Relaxed point defects in Ba2Ca2Bi3 (C2/m)

Each is one defect in a periodic cell, named by the atoms that it adds and removes. Nearby atoms may have rearranged, and its site needn't be the most stable one. Unless it was free, the lattice is the bulk crystal's, which may come from another functional.

One Ba vacancy (Ba15Bi24Ca16, charge -2), relaxed in r2SCAN+rVV10:
55
Lattice="0 -10.5244 0 8.7733 0 -11.561 9.7289 0 11.5496" pbc="T T T"
Ca 9.033 -5.265 -9.662
Ca 9.004 -0.008 -9.544
Bi 8.826 -7.87 -7.872
Bi 8.819 -2.671 -7.864
Ba 6.72 -5.282 -6.202
Ba 6.714 -0.019 -6.002
Ba 11.29 -7.848 -5.35
Ba 11.289 -2.654 -5.348
Bi 4.888 -7.936 -4.362
Bi 4.897 -2.621 -4.368
Bi 14.227 -0.01 -4.371
Bi 14.127 -5.273 -4.313
Bi 9.404 -10.514 -3.856
Bi 9.104 -5.253 -3.632
Ca 11.889 -0.001 -2.062
Ca 8.779 -8.064 -2.025
Ca 2.754 -8.02 -1.968
Ba 15.086 -7.884 -2.045
Ba 5.804 -5.268 -2.044
Ca 11.705 -5.261 -2.016
Ba 15.088 -2.646 -2.047
Ca 2.767 -2.5 -1.972
Ca 8.771 -2.451 -2.028
Bi 11.803 -7.906 -0.318
Bi 2.613 -5.262 -0.273
Bi 11.803 -2.622 -0.317
Bi 2.563 -0.001 -0.082
Bi 6.578 -7.847 0.231
Bi 15.905 -5.263 0.236
Bi 6.573 -2.685 0.23
Bi 15.861 -0.004 0.243
Ca 9.445 -7.876 1.812
Ca 9.442 -2.66 1.806
Ca 6.608 -0.004 1.787
Ca 15.928 -7.901 2.025
Ca 6.698 -5.265 2.021
Ba 12.659 -5.263 1.999
Ba 3.43 -2.648 2.048
Ca 15.919 -2.631 2.03
Ba 12.639 0 2.008
Ba 3.43 -7.875 2.055
Bi 9.28 -0.009 3.55
Bi 9.363 -5.268 3.656
Bi 4.392 -10.51 4.319
Bi 13.604 -7.869 4.299
Bi 13.586 -2.646 4.304
Bi 4.415 -5.253 4.357
Ba 7.299 -7.929 5.324
Ba 7.306 -2.617 5.324
Ba 11.748 -10.514 6.168
Ba 11.8 -5.263 6.256
Bi 9.729 -7.913 7.952
Bi 9.737 -2.598 7.952
Ca 9.536 -5.257 9.658
Ca 9.529 0.001 9.749

One Ba vacancy (Ba15Bi24Ca16, charge -1, atomic moments summing to 0.6 μB), relaxed in r2SCAN+rVV10:
55
Lattice="0 -10.5244 0 8.7733 0 -11.561 9.7289 0 11.5496" pbc="T T T"
Ca 9.041 -5.262 -9.66
Ca 9.013 -0.003 -9.555
Bi 8.835 -7.873 -7.864
Bi 8.829 -2.662 -7.859
Ba 6.801 -5.284 -6.218
Ba 6.795 -0.009 -6.037
Ba 11.311 -7.852 -5.345
Ba 11.312 -2.654 -5.345
Bi 4.909 -7.916 -4.387
Bi 4.922 -2.644 -4.393
Bi 14.236 -0.011 -4.37
Bi 14.133 -5.274 -4.312
Bi 9.411 -10.516 -3.859
Bi 9.1 -5.254 -3.622
Ca 11.893 0 -2.066
Ca 8.779 -8.067 -2.028
Ca 2.758 -8.021 -1.954
Ba 15.089 -7.887 -2.042
Ba 5.823 -5.268 -2.001
Ca 11.711 -5.259 -2.02
Ba 15.092 -2.642 -2.041
Ca 2.766 -2.511 -1.953
Ca 8.775 -2.446 -2.027
Bi 11.804 -7.904 -0.319
Bi 2.62 -5.268 -0.266
Bi 11.804 -2.619 -0.314
Bi 2.582 -0.006 -0.081
Bi 6.562 -7.854 0.214
Bi 6.557 -2.682 0.218
Bi 15.903 -5.261 0.253
Bi 15.861 -0.001 0.259
Ca 9.426 -7.879 1.789
Ca 9.425 -2.659 1.789
Ca 6.586 -0.003 1.778
Ca 15.935 -7.899 2.025
Ca 6.68 -5.269 2.014
Ba 12.655 -5.266 1.968
Ca 15.929 -2.628 2.03
Ba 12.629 -0.001 1.982
Ba 3.429 -7.872 2.063
Ba 3.43 -2.652 2.068
Bi 9.264 -0.008 3.529
Bi 9.358 -5.272 3.63
Bi 4.395 -10.515 4.329
Bi 13.592 -7.872 4.334
Bi 13.581 -2.634 4.34
Bi 4.414 -5.251 4.363
Ba 7.282 -7.927 5.327
Ba 7.289 -2.622 5.328
Ba 11.633 -10.511 6.151
Ba 11.705 -5.256 6.249
Bi 9.728 -7.911 7.96
Bi 9.736 -2.6 7.959
Ca 9.538 -5.259 9.682
Ca 9.534 0 9.766

One Ca vacancy (Ba16Bi24Ca15, charge -2), relaxed in r2SCAN+rVV10:
55
Lattice="0 -10.5244 0 8.7733 0 -11.561 9.7289 0 11.5496" pbc="T T T"
Ca 9.094 -5.272 -9.541
Bi 8.859 -7.91 -7.865
Bi 8.854 -2.648 -7.851
Ba 6.763 -5.28 -6.283
Ba 6.99 -0.006 -6.28
Ba 11.246 -7.873 -5.355
Ba 11.251 -2.632 -5.35
Bi 4.892 -7.915 -4.384
Bi 14.053 -5.27 -4.428
Bi 4.898 -2.639 -4.387
Bi 14.213 -0.005 -4.315
Bi 9.289 -10.516 -3.6
Bi 9.136 -5.255 -3.639
Ba 15.054 -7.792 -2.083
Ba 5.829 -5.265 -2.069
Ba 15.06 -2.736 -2.088
Ba 5.861 -0.006 -2.096
Ca 2.605 -7.876 -2.042
Ca 11.77 -5.26 -2.029
Ca 2.609 -2.647 -2.042
Ca 11.983 -10.523 -1.933
Ca 8.999 -7.898 -1.883
Ca 8.998 -2.618 -1.882
Bi 2.719 0.001 -0.415
Bi 11.822 -7.848 -0.239
Bi 2.667 -5.262 -0.2
Bi 11.824 -2.674 -0.239
Bi 15.5 -0.001 -0.024
Bi 6.616 -7.896 0.239
Bi 6.614 -2.632 0.24
Bi 15.945 -5.26 0.317
Ca 16.119 -8.063 1.907
Ca 9.479 -7.875 1.892
Ca 9.481 -2.661 1.891
Ca 16.123 -2.459 1.91
Ba 3.226 -8.078 2.021
Ca 6.561 -5.263 1.99
Ba 12.767 -5.259 2.022
Ba 3.216 -2.44 2.029
Ca 6.648 -0.003 1.997
Ba 12.625 -10.52 2.057
Bi 9.262 -5.271 3.653
Bi 9.316 -0.009 3.651
Bi 13.685 -7.9 4.27
Bi 4.257 -5.251 4.251
Bi 13.68 -2.599 4.271
Bi 4.407 -10.515 4.381
Ba 7.229 -7.917 5.345
Ba 7.223 -2.626 5.341
Ba 11.733 -5.25 6.174
Ba 11.759 -10.517 6.274
Bi 9.63 -7.906 7.964
Bi 9.636 -2.604 7.964
Ca 9.527 -5.259 9.729
Ca 9.494 0.001 9.943

One Ca vacancy (Ba16Bi24Ca15, charge -1, atomic moments summing to 0.6 μB), loosely relaxed in r2SCAN+rVV10:
55
Lattice="0 -10.5244 0 8.7733 0 -11.561 9.7289 0 11.5496" pbc="T T T"
Ca 9.108 -5.251 -9.59
Bi 8.902 -7.908 -7.856
Bi 8.869 -2.647 -7.842
Ba 6.683 -5.25 -6.235
Ba 6.918 -0.031 -6.222
Ba 11.315 -7.917 -5.308
Ba 11.284 -2.625 -5.329
Bi 4.91 -7.91 -4.393
Bi 14.044 -5.278 -4.439
Bi 4.91 -2.649 -4.391
Bi 14.199 -0.007 -4.329
Bi 9.127 -5.272 -3.684
Bi 9.277 -10.521 -3.604
Ba 5.86 -10.523 -2.079
Ca 2.607 -7.877 -2.051
Ba 15.057 -7.791 -2.086
Ba 5.832 -5.27 -2.058
Ba 15.057 -2.734 -2.094
Ca 11.756 -5.263 -2.041
Ca 2.609 -2.641 -2.042
Ca 8.995 -7.898 -1.884
Ca 8.992 -2.632 -1.894
Ca 11.975 0 -1.931
Bi 2.706 -10.514 -0.401
Bi 11.823 -2.681 -0.251
Bi 11.825 -7.844 -0.247
Bi 2.679 -5.263 -0.207
Bi 15.509 0 -0.019
Bi 6.614 -7.893 0.244
Bi 6.609 -2.631 0.235
Bi 15.954 -5.26 0.333
Ca 16.095 -8.057 1.908
Ca 9.482 -7.872 1.888
Ca 9.48 -2.661 1.883
Ca 16.111 -2.457 1.909
Ba 3.298 -8.061 2
Ca 6.56 -5.26 1.995
Ba 12.755 -5.259 2.022
Ba 3.242 -2.437 2.017
Ca 6.658 -0.003 1.997
Ba 12.628 -10.523 2.055
Bi 9.262 -5.269 3.646
Bi 9.317 -0.01 3.643
Bi 13.689 -7.896 4.274
Bi 4.232 -5.249 4.255
Bi 13.681 -2.596 4.281
Bi 4.398 -10.515 4.378
Ba 7.235 -2.634 5.35
Ba 7.24 -7.915 5.352
Ba 11.708 -5.25 6.169
Ba 11.74 -10.512 6.271
Bi 9.631 -7.901 7.963
Bi 9.636 -2.606 7.965
Ca 9.531 -5.26 9.728
Ca 9.488 -10.521 9.923

One Bi vacancy (Ba16Bi23Ca16, charge +1), relaxed in r2SCAN+rVV10:
55
Lattice="0 -10.5244 0 8.7733 0 -11.561 9.7289 0 11.5496" pbc="T T T"
Ca 8.994 -5.271 -9.694
Ca 9.009 -0.004 -9.691
Bi 8.903 -7.914 -7.914
Bi 8.913 -2.629 -7.923
Ba 6.778 -5.272 -6.205
Ba 6.768 -0.015 -6.235
Ba 11.221 -7.826 -5.265
Ba 11.228 -2.686 -5.263
Bi 13.888 -10.52 -4.705
Bi 4.896 -7.909 -4.361
Bi 4.901 -2.647 -4.356
Bi 14.141 -5.265 -4.302
Bi 9.12 -10.514 -3.639
Bi 9.156 -5.257 -3.581
Ca 11.852 -10.517 -2.138
Ba 15.041 -8.003 -2.102
Ba 5.82 -5.27 -2.056
Ba 15.04 -2.516 -2.104
Ba 5.815 -0.003 -2.081
Ca 2.597 -7.907 -2.021
Ca 11.832 -5.262 -1.961
Ca 2.601 -2.62 -2.018
Ca 8.981 -7.916 -1.852
Ca 8.982 -2.598 -1.858
Bi 11.86 -7.924 -0.262
Bi 2.59 -5.267 -0.273
Bi 11.86 -2.596 -0.269
Bi 2.66 -0.001 -0.196
Bi 15.853 -5.261 0.2
Bi 6.598 -7.878 0.281
Bi 6.6 -2.652 0.274
Bi 15.903 -0.001 0.276
Ca 9.536 -7.886 1.918
Ca 9.535 -2.644 1.916
Ca 6.754 -0.006 1.884
Ca 15.953 -7.884 1.994
Ba 3.396 -7.828 2
Ba 12.694 -5.256 2.023
Ba 3.395 -2.713 1.995
Ca 15.956 -2.644 1.995
Ba 12.694 0 2.014
Ca 6.713 -5.262 2.063
Bi 9.363 -5.267 3.667
Bi 9.259 -0.007 3.662
Bi 13.627 -7.881 4.315
Bi 13.63 -2.623 4.319
Bi 4.393 -5.257 4.379
Ba 7.316 -7.864 5.426
Ba 7.316 -2.666 5.432
Ba 11.753 -10.513 6.181
Ba 11.783 -5.256 6.215
Bi 9.682 -7.907 7.931
Bi 9.693 -2.607 7.922
Ca 9.422 -5.257 9.624
Ca 9.491 0.001 9.684

One Bi vacancy (Ba16Bi23Ca16, charge +3), relaxed in r2SCAN+rVV10:
55
Lattice="0 -10.5244 0 8.7733 0 -11.561 9.7289 0 11.5496" pbc="T T T"
Ca 9.042 -5.264 -9.591
Ca 9.006 -0.004 -9.627
Bi 8.826 -7.931 -7.831
Bi 8.825 -2.606 -7.826
Ba 6.514 -0.013 -6.387
Ba 6.717 -5.275 -6.208
Ba 11.447 -7.747 -5.452
Ba 11.444 -2.752 -5.443
Bi 14.225 -5.272 -4.433
Bi 13.997 0 -4.401
Bi 4.921 -7.939 -4.324
Bi 4.919 -2.597 -4.331
Bi 9.267 -5.257 -3.757
Ba 15.158 -7.842 -2.095
Ba 5.72 -5.259 -2.078
Ca 11.97 -5.261 -2.078
Ba 15.155 -2.687 -2.096
Ca 2.533 -7.882 -2.011
Ca 2.528 -2.639 -2.016
Ba 5.594 -0.005 -1.957
Ca 9.002 -7.616 -1.788
Ca 9.005 -2.916 -1.77
Ca 12.332 -0.001 -1.746
Bi 11.811 -7.876 -0.302
Bi 11.814 -2.65 -0.296
Bi 2.6 -5.26 -0.23
Bi 2.548 -0.001 -0.244
Bi 6.625 -7.923 0.184
Bi 15.857 -5.262 0.245
Bi 6.629 -2.604 0.196
Bi 15.754 -0.003 0.221
Ca 9.504 -7.918 1.913
Ca 6.71 -5.267 1.929
Ca 9.511 -2.612 1.924
Ba 3.406 -7.895 2.008
Ca 15.936 -7.88 1.996
Ba 3.409 -2.628 2.009
Ca 15.931 -2.649 1.999
Ca 6.679 0.001 2.008
Ba 12.621 -10.52 2.132
Ba 12.663 -5.265 2.055
Bi 9.319 -5.271 3.604
Bi 9.306 -0.004 3.658
Bi 4.315 -10.518 4.281
Bi 4.432 -5.246 4.256
Bi 13.616 -7.885 4.357
Bi 13.607 -2.638 4.353
Ba 7.285 -7.907 5.316
Ba 7.283 -2.631 5.31
Ba 11.686 -10.519 6.23
Ba 11.68 -5.258 6.184
Bi 9.638 -7.885 7.906
Bi 9.634 -2.624 7.902
Ca 9.427 -10.522 9.671
Ca 9.478 -5.258 9.685

One Bi vacancy (Ba16Bi23Ca16, charge -1), loosely relaxed in r2SCAN+rVV10:
55
Lattice="0 -10.5244 0 8.7733 0 -11.561 9.7289 0 11.5496" pbc="T T T"
Ca 9.243 -0.003 -9.856
Ca 9.12 -5.268 -9.667
Bi 8.968 -7.948 -7.941
Bi 8.971 -2.594 -7.944
Ba 6.782 -5.262 -6.264
Ba 6.83 -0.005 -6.291
Ba 11.38 -2.555 -5.353
Ba 11.378 -7.944 -5.343
Bi 4.831 -7.92 -4.293
Bi 14.127 -5.249 -4.27
Bi 4.806 -2.604 -4.298
Bi 14.278 -10.511 -4.103
Bi 9.21 -10.521 -3.666
Bi 9.163 -5.249 -3.705
Ba 5.726 -5.259 -2.063
Ba 5.887 -0.001 -2.119
Ca 11.861 -10.52 -1.982
Ba 14.979 -7.828 -1.977
Ca 11.768 -5.254 -2.019
Ba 14.988 -2.687 -1.976
Ca 2.423 -8.138 -1.898
Ca 8.971 -7.869 -1.943
Ca 8.976 -2.644 -1.932
Ca 2.408 -2.385 -1.888
Bi 2.554 -5.268 -0.426
Bi 11.804 -7.876 -0.242
Bi 11.81 -2.641 -0.238
Bi 6.605 -7.899 0.194
Bi 6.606 -2.626 0.207
Bi 15.977 -10.519 0.341
Bi 15.93 -5.26 0.372
Ca 9.485 -7.899 1.901
Ca 9.494 -2.628 1.908
Ba 12.715 -10.513 2.027
Ca 16.036 -7.909 2.044
Ca 6.718 -5.268 1.986
Ca 16.038 -2.609 2.039
Ca 6.67 0.001 1.987
Ba 3.516 -7.849 2.097
Ba 12.696 -5.265 2.053
Ba 3.513 -2.692 2.079
Bi 9.337 -5.27 3.661
Bi 9.329 -0.002 3.651
Bi 4.347 -0.016 4.148
Bi 13.679 -7.893 4.345
Bi 4.399 -5.271 4.306
Bi 13.675 -2.629 4.326
Ba 7.168 -7.931 5.372
Ba 7.166 -2.6 5.37
Ba 11.759 -0.002 6.219
Ba 11.777 -5.247 6.285
Bi 9.657 -7.834 7.829
Bi 9.636 -2.683 7.843
Ca 8.781 -10.515 9.102
Ca 9.396 -5.264 9.625

One Bi vacancy (Ba16Bi23Ca16, charge +2, atomic moments summing to 0.2 μB), relaxed in r2SCAN+rVV10:
55
Lattice="0 -10.5244 0 8.7733 0 -11.561 9.7289 0 11.5496" pbc="T T T"
Ca 9.051 -5.264 -9.606
Ca 9.028 -0.006 -9.635
Bi 8.848 -7.922 -7.841
Bi 8.846 -2.617 -7.84
Ba 6.596 -0.007 -6.317
Ba 6.741 -5.273 -6.206
Ba 11.409 -7.755 -5.416
Ba 11.399 -2.745 -5.414
Bi 14.18 -5.273 -4.39
Bi 14.048 -0.006 -4.369
Bi 4.922 -7.926 -4.319
Bi 4.93 -2.601 -4.323
Bi 9.206 -5.257 -3.678
Ba 15.102 -7.883 -2.063
Ba 5.787 -5.257 -2.05
Ba 15.099 -2.646 -2.066
Ca 2.549 -7.878 -2.012
Ca 11.876 -5.262 -2.043
Ca 2.547 -2.639 -2.015
Ba 5.653 -0.003 -1.966
Ca 11.925 -0.003 -1.968
Ca 8.983 -7.828 -1.893
Ca 8.989 -2.696 -1.884
Bi 2.574 -10.523 -0.252
Bi 11.818 -7.905 -0.307
Bi 11.824 -2.627 -0.304
Bi 2.618 -5.258 -0.232
Bi 6.644 -7.915 0.203
Bi 15.873 -5.263 0.25
Bi 6.65 -2.606 0.21
Bi 15.843 -0.003 0.255
Ca 9.506 -7.909 1.891
Ca 9.512 -2.624 1.897
Ca 6.683 -10.523 2.018
Ba 3.421 -7.901 2.011
Ca 15.953 -7.883 2.008
Ca 6.701 -5.263 1.953
Ba 12.675 -5.265 2.038
Ba 3.427 -2.622 2.012
Ca 15.948 -2.648 2.008
Ba 12.654 -0.003 2.06
Bi 9.325 -5.272 3.616
Bi 9.324 -0.006 3.647
Bi 4.323 -10.517 4.313
Bi 4.413 -5.242 4.285
Bi 13.635 -7.904 4.354
Bi 13.63 -2.625 4.352
Ba 7.28 -7.907 5.336
Ba 7.274 -2.636 5.334
Ba 11.708 -10.519 6.217
Ba 11.698 -5.258 6.195
Bi 9.646 -7.881 7.91
Bi 9.645 -2.629 7.905
Ca 9.448 -10.521 9.662
Ca 9.474 -5.258 9.68

One interstitial Ba atom (Ba17Bi24Ca16, charge +2), relaxed in r2SCAN+rVV10:
57
Lattice="0 -10.5244 0 8.7733 0 -11.561 9.7289 0 11.5496" pbc="T T T"
Ca 9.156 -10.328 -9.459
Ca 9.153 -5.471 -9.46
Bi 8.843 -2.64 -7.99
Bi 8.781 -7.901 -7.69
Ba 6.746 -5.276 -6.174
Ba 6.753 -0.014 -6.17
Ba 11.253 -2.625 -5.369
Ba 11.314 -7.88 -5.304
Bi 5.048 -2.64 -4.392
Bi 4.908 -7.904 -4.339
Bi 14.148 -5.289 -4.333
Bi 14.151 -0.011 -4.335
Bi 9.186 -10.521 -3.654
Bi 9.184 -5.253 -3.654
Ca 2.839 -2.627 -2.161
Ba 14.967 -2.638 -2.085
Ba 5.867 -10.493 -2.034
Ca 2.601 -7.891 -2.031
Ba 15.012 -7.89 -2.028
Ba 5.869 -5.295 -2.033
Ca 11.801 -5.253 -2.008
Ca 11.804 -0.005 -2.01
Ca 9.011 -7.891 -1.9
Ca 9.003 -2.627 -1.898
Bi 11.898 -7.893 -0.253
Bi 2.541 -5.231 -0.269
Bi 2.541 -0.028 -0.272
Bi 11.904 -2.631 -0.224
Ba 0.025 -2.632 0.006
Bi 6.628 -2.633 0.221
Bi 6.649 -7.894 0.267
Bi 16.004 -5.233 0.278
Bi 16.006 -0.037 0.275
Ca 9.537 -7.898 1.914
Ca 9.525 -2.636 1.894
Ba 12.667 -10.5 2.038
Ba 3.524 -7.896 2.037
Ca 15.928 -7.898 2.036
Ca 6.738 -5.254 2.018
Ba 12.671 -5.287 2.038
Ca 6.742 -0.015 2.015
Ba 3.578 -2.629 2.102
Ca 15.712 -2.637 2.167
Bi 9.357 -5.263 3.659
Bi 9.359 -0.016 3.659
Bi 4.399 -10.499 4.345
Bi 13.625 -7.884 4.339
Bi 4.397 -5.253 4.348
Bi 13.502 -2.623 4.398
Ba 7.225 -7.906 5.311
Ba 7.293 -2.639 5.382
Ba 11.791 -10.515 6.181
Ba 11.785 -5.247 6.18
Bi 9.756 -7.886 7.694
Bi 9.704 -2.624 7.994
Ca 9.376 -10.324 9.452
Ca 9.374 -5.454 9.453

One interstitial Ca atom (Ba16Bi24Ca17, charge +2), relaxed in r2SCAN+rVV10:
57
Lattice="0 -10.5244 0 8.7733 0 -11.561 9.7289 0 11.5496" pbc="T T T"
Ca 9.032 -5.267 -9.662
Ca 9.044 -0.004 -9.648
Bi 8.864 -7.896 -7.895
Bi 8.864 -2.647 -7.897
Ba 6.742 -0.015 -6.26
Ba 6.822 -5.274 -6.154
Ba 11.293 -7.887 -5.373
Ba 11.297 -2.611 -5.374
Bi 14.264 -5.27 -4.405
Bi 4.88 -7.915 -4.337
Bi 4.877 -2.645 -4.348
Bi 14.135 -0.009 -4.347
Bi 9.248 -10.519 -3.841
Bi 9.167 -5.252 -3.431
Ca 12.037 -5.256 -2.155
Ca 8.912 -8.074 -2.062
Ba 15.095 -7.909 -2.055
Ba 5.721 -5.27 -2.073
Ba 15.097 -2.616 -2.055
Ca 8.917 -2.438 -2.055
Ca 11.824 -10.521 -2.023
Ca 2.533 -7.879 -2.024
Ca 2.534 -2.641 -2.027
Ba 5.776 -0.003 -2.048
Bi 11.717 -7.809 -0.287
Bi 11.72 -2.712 -0.282
Bi 2.648 0 -0.259
Bi 2.632 -5.261 -0.228
Ca 9.249 -5.263 -0.008
Bi 15.871 -5.264 0.211
Bi 15.857 0 0.244
Bi 6.785 -7.811 0.264
Bi 6.786 -2.717 0.268
Ba 12.728 -10.521 2.032
Ca 9.588 -8.087 2.038
Ba 3.407 -7.908 2.036
Ca 15.97 -7.884 2.012
Ba 3.407 -2.617 2.035
Ca 15.97 -2.646 2.009
Ca 9.593 -2.451 2.045
Ca 6.679 -0.003 2.004
Ca 6.466 -5.267 2.139
Ba 12.782 -5.256 2.056
Bi 9.335 -5.273 3.414
Bi 9.253 -0.006 3.823
Bi 4.369 -10.514 4.329
Bi 13.625 -7.881 4.33
Bi 13.621 -2.611 4.32
Bi 4.241 -5.254 4.39
Ba 7.207 -7.913 5.359
Ba 7.211 -2.636 5.359
Ba 11.682 -5.252 6.136
Ba 11.761 -10.51 6.24
Bi 9.641 -7.879 7.881
Bi 9.64 -2.628 7.88
Ca 9.462 -10.52 9.634
Ca 9.472 -5.257 9.646

One interstitial Bi atom (Ba16Bi25Ca16, charge +1), relaxed in r2SCAN+rVV10:
57
Lattice="0 -10.5244 0 8.7733 0 -11.561 9.7289 0 11.5496" pbc="T T T"
Ca 8.835 -10.354 -9.806
Ca 9.267 -5.319 -9.589
Bi 8.847 -2.529 -8.076
Bi 8.833 -7.903 -7.886
Ba 6.725 -5.233 -6.291
Ba 6.785 -10.492 -6.192
Ba 11.271 -7.885 -5.35
Ba 11.273 -2.597 -5.386
Bi 4.916 -7.928 -4.361
Bi 14.058 -5.187 -4.406
Bi 4.952 -2.662 -4.36
Bi 14.232 -10.477 -4.281
Bi 9.246 -10.512 -3.665
Bi 9.161 -5.235 -3.735
Ba 15.052 -7.687 -2.088
Ba 5.924 -5.341 -2.08
Ca 11.752 -5.197 -2.057
Ba 5.873 -0.033 -2.063
Ca 11.906 -10.464 -1.967
Ca 2.622 -7.989 -2.042
Ca 2.759 -2.828 -1.972
Ba 15.045 -2.621 -2.031
Ca 9.018 -7.881 -1.915
Ca 9.009 -2.609 -1.923
Bi 11.848 -7.774 -0.257
Bi 2.46 -0.144 -0.315
Bi 2.941 -5.512 -0.164
Bi 11.878 -2.6 -0.235
Bi 0.026 -2.612 -0.012
Bi 15.588 -10.26 0.16
Bi 6.63 -2.642 0.209
Bi 6.682 -7.991 0.253
Bi 16.067 -5.097 0.305
Ca 9.514 -7.889 1.913
Ca 9.499 -2.638 1.891
Ca 15.898 -7.777 2.03
Ca 6.616 -5.298 1.952
Ba 3.48 -2.622 2.018
Ca 15.798 -2.419 1.97
Ca 6.772 -0.047 2.041
Ba 12.606 -10.438 2.07
Ba 3.477 -8.085 2.076
Ba 12.655 -5.201 2.053
Bi 9.278 -5.251 3.65
Bi 9.366 -0.02 3.718
Bi 13.599 -7.838 4.342
Bi 4.301 -5.283 4.275
Bi 13.591 -2.58 4.352
Bi 4.475 -0.058 4.399
Ba 7.254 -7.882 5.345
Ba 7.259 -2.648 5.385
Ba 11.741 -5.272 6.18
Ba 11.803 -0.008 6.277
Bi 9.692 -7.856 7.874
Bi 9.695 -2.707 8.076
Ca 9.257 -10.438 9.578
Ca 9.697 -5.41 9.8

One interstitial Bi atom (Ba16Bi25Ca16, charge +3), loosely relaxed in r2SCAN+rVV10:
57
Lattice="0 -10.5244 0 8.7733 0 -11.561 9.7289 0 11.5496" pbc="T T T"
Ca 9.153 -5.279 -9.59
Ca 9.13 -0.012 -9.621
Bi 8.958 -7.915 -7.877
Bi 8.969 -2.646 -7.871
Ba 6.953 -5.279 -6.152
Ba 6.941 -0.018 -6.119
Ba 11.263 -7.895 -5.26
Ba 11.273 -2.643 -5.248
Bi 5.03 -7.928 -4.281
Bi 14.168 -5.283 -4.301
Bi 5.045 -2.645 -4.265
Bi 14.15 -0.025 -4.249
Bi 9.282 -10.521 -3.515
Bi 9.304 -5.271 -3.545
Ca 2.717 -7.925 -1.983
Ba 6.033 -5.278 -2
Ca 2.731 -2.631 -1.967
Ba 5.966 -0.003 -1.958
Ba 15.154 -7.904 -1.943
Ca 11.92 -5.271 -1.894
Ba 15.15 -2.647 -1.945
Ca 11.917 -0.005 -1.876
Ca 9.127 -7.897 -1.751
Ca 9.115 -2.638 -1.772
Bi 2.796 -5.292 -0.208
Bi 2.705 -0.015 -0.238
Bi 12.008 -7.88 -0.115
Bi 11.997 -2.659 -0.13
Bi 15.994 -5.261 0.32
Bi 15.985 -0.012 0.27
Bi 6.735 -7.857 0.393
Bi 6.727 -2.682 0.377
Ca 9.644 -2.638 2.027
Ca 6.801 -0.01 2.011
Ba 3.5 -7.946 2.109
Ca 9.66 -7.898 2.057
Ca 16.033 -7.937 2.067
Ba 3.493 -2.61 2.112
Ca 16.05 -2.606 2.076
Ba 12.808 -0.016 2.11
Ca 6.842 -5.269 2.169
Ba 12.797 -5.26 2.157
Bi 9.495 -5.263 3.849
Bi 9.418 -0.015 3.782
Bi 13.75 -7.915 4.398
Bi 4.454 -5.274 4.389
Bi 13.772 -2.618 4.409
Bi 4.386 -0.005 4.411
Ba 7.061 -8.188 5.23
Ba 7.082 -2.404 5.234
Ba 11.981 -0.011 6.245
Ba 12.232 -5.255 6.316
Ca 8.519 -5.27 6.778
Bi 9.732 -7.893 7.93
Bi 9.737 -2.657 7.938
Ca 9.567 -0.012 9.755
Bi 9.7 -5.281 9.93

One interstitial Bi atom (Ba16Bi25Ca16, charge -1), relaxed in r2SCAN+rVV10:
57
Lattice="0 -10.5244 0 8.7733 0 -11.561 9.7289 0 11.5496" pbc="T T T"
Ca 9.02 -5.268 -9.641
Ca 9.033 -0.002 -9.63
Bi 8.822 -7.884 -7.854
Bi 8.819 -2.654 -7.856
Ba 6.746 -5.267 -6.163
Ba 6.756 -0.005 -6.191
Ba 11.276 -7.862 -5.301
Ba 11.277 -2.637 -5.296
Bi 14.194 -0.016 -4.381
Bi 4.886 -7.872 -4.34
Bi 14.128 -5.279 -4.343
Bi 4.883 -2.654 -4.342
Bi 9.18 -10.517 -3.629
Bi 9.192 -5.257 -3.503
Ca 11.888 -10.523 -2.073
Ba 15.122 -7.924 -2.07
Ba 15.13 -2.612 -2.068
Ba 5.763 0.001 -2.071
Ca 2.584 -7.889 -2.004
Ba 5.85 -5.26 -1.958
Ca 2.589 -2.628 -2.003
Ca 11.891 -5.263 -1.868
Ca 9.002 -7.959 -1.769
Ca 9.004 -2.557 -1.764
Bi 2.509 -10.521 -0.271
Bi 12.117 -2.475 -0.252
Bi 12.11 -8.048 -0.249
Bi 2.594 -5.259 -0.229
Bi 9.252 -5.261 -0.004
Bi 6.392 -8.05 0.239
Bi 15.911 -5.266 0.211
Bi 6.39 -2.478 0.226
Bi 15.996 -0.002 0.255
Ca 9.497 -7.97 1.746
Ca 9.509 -2.564 1.754
Ca 6.612 -5.258 1.852
Ba 12.649 -5.268 1.941
Ba 3.371 -7.915 2.05
Ca 15.92 -7.895 1.988
Ba 3.378 -2.601 2.048
Ca 15.916 -2.635 1.986
Ca 6.616 -0.006 2.056
Ba 12.738 0.001 2.051
Bi 9.315 -5.268 3.483
Bi 9.324 -0.008 3.613
Bi 13.622 -7.868 4.326
Bi 4.376 -5.246 4.326
Bi 13.615 -2.651 4.324
Bi 4.31 -10.509 4.364
Ba 7.221 -7.889 5.281
Ba 7.229 -2.663 5.289
Ba 11.759 -5.258 6.144
Ba 11.748 -10.521 6.175
Bi 9.683 -7.87 7.837
Bi 9.684 -2.641 7.841
Ca 9.472 -10.521 9.614
Ca 9.486 -5.258 9.625
